Relaxed crystal structures

ScNi2B (P6222), relaxed in r2SCAN:
{"group": "P6_222", "cell": {"a": 4.847, "c": 7.102}, "sites": [["Sc", "3c", 0.5, 0, 0], ["Ni", "6i", 0.1427, 0.2854, 0], ["B", "3d", 0.5, 0, 0.5]]}

ScNi2B (Pnma), relaxed in r2SCAN:
{"group": "Pnma", "cell": {"a": 6.055, "b": 6.318, "c": 4.704}, "sites": [["Sc", "4c", 0.0199, 0.25, 0.6166], ["Ni", "8d", 0.1708, 0.0573, 0.118], ["B", "4c", 0.3798, 0.25, 0.3866]]}

ScNi2Al (Pnma), relaxed in r2SCAN:
{"group": "Pnma", "cell": {"a": 6.681, "b": 6.404, "c": 5.409}, "sites": [["Sc", "4c", 0.0275, 0.25, 0.6664], ["Ni", "8d", 0.1857, 0.0535, 0.0674], ["Al", "4c", 0.3881, 0.25, 0.3359]]}

ScPd2Al (Pnma), relaxed in r2SCAN:
{"group": "Pnma", "cell": {"a": 6.765, "b": 7.082, "c": 5.595}, "sites": [["Sc", "4c", 0.0235, 0.25, 0.6591], ["Pd", "8d", 0.1965, 0.0487, 0.0765], ["Al", "4c", 0.3916, 0.25, 0.3507]]}
